Relaxed point defects in LaMgNi4 (F-43m)

Each is one defect in a periodic cell, named by the atoms that it adds and removes. Nearby atoms may have rearranged, and its site needn't be the most stable one. Unless it was free, the lattice is the bulk crystal's, which may come from another functional.

One interstitial H atom (HLa2Mg2Ni8, net moment 0.7 μB), relaxed in r2SCAN with the lattice free:
13
Lattice="-3.5711 0 3.5711 3.5711 0 3.5711 0 7.1319 0" pbc="T T T"
Ni 0.879 4.458 0.887
Mg 1.781 1.772 1.789
Ni -0.846 0.796 2.733
Ni 2.683 4.458 2.691
Ni 0.879 6.218 2.691
La -0.004 3.567 3.575
La 3.567 7.108 3.575
Ni 0.837 0.796 4.416
Ni 2.725 2.747 4.416
Ni -0.888 6.218 4.458
H 1.781 1.772 5.36
Mg 1.781 5.338 5.36
Ni 0.837 2.747 6.304
